Relaxed crystal structures

Ba2SmMoO6 (C2/m), relaxed in r2SCAN+U:
{"group": "C2/m", "cell": {"a": 10.312, "b": 6.048, "c": 6.077, "beta": 125.76}, "sites": [["Ba", "4i", 0.2486, 0, 0.7434], ["Sm", "2a", 0, 0, 0], ["Mo", "2d", 0, 0.5, 0.5], ["O", "4i", 0.2745, 0, 0.2233], ["O", "8j", 0.0274, 0.2646, 0.2945]]}

Sm2Mo2O7 (I41/a), relaxed in r2SCAN+U:
{"group": "I4_1/a", "origin": 2, "cell": {"a": 7.381, "c": 10.414}, "sites": [["Sm", "8c", 0, 0, 0], ["Mo", "8d", 0, 0, 0.5], ["O", "4a", 0, 0.25, 0.125], ["O", "8e", 0, 0.25, 0.4164], ["O", "16f", 0.2081, 0.0383, 0.6322]]}

BaMoO3 (C2/c), relaxed in r2SCAN+U:
{"group": "C2/c", "cell": {"a": 5.888, "b": 10.054, "c": 14.293, "beta": 90.64}, "sites": [["Ba", "4e", 0, 0.0095, 0.25], ["Ba", "8f", 0.0006, 0.3374, 0.4038], ["Mo", "4a", 0, 0, 0], ["Mo", "8f", 0.0007, 0.3271, 0.6555], ["O", "4e", 0, 0.5191, 0.25], ["O", "8f", 0.0004, 0.1622, 0.9197], ["O", "8f", 0.2334, 0.2498, 0.7476], ["O", "8f", 0.2427, 0.084, 0.4214], ["O", "8f", 0.2459, 0.4135, 0.9171]]}

SmMoO4 (C2/c), relaxed in r2SCAN+U:
{"group": "C2/c", "cell": {"a": 11.122, "b": 5.233, "c": 5.44, "beta": 109.79}, "sites": [["Sm", "4e", 0, 0.2237, 0.25], ["Mo", "4c", 0.25, 0.25, 0], ["O", "8f", 0.1609, 0.0404, 0.6527], ["O", "8f", 0.1039, 0.4216, 0.966]]}

SmMoO3 (R3c), relaxed in r2SCAN+U:
{"group": "R3c", "cell": {"a": 5.711, "c": 14.039}, "sites": [["Sm", "6a", 0, 0, 0.288], ["Mo", "6a", 0, 0, 0.0135], ["O", "18b", 0.0686, 0.3545, 0.0864]]}

Mo3O5 (C2/c), relaxed in r2SCAN+U:
{"group": "C2/c", "cell": {"a": 10.211, "b": 5.496, "c": 7.467, "beta": 111.12}, "sites": [["Mo", "4a", 0, 0, 0], ["Mo", "8f", 0.1241, 0.5063, 0.2161], ["O", "8f", 0.0825, 0.6652, 0.4492], ["O", "8f", 0.1827, 0.8459, 0.1504], ["O", "4e", 0, 0.185, 0.25]]}
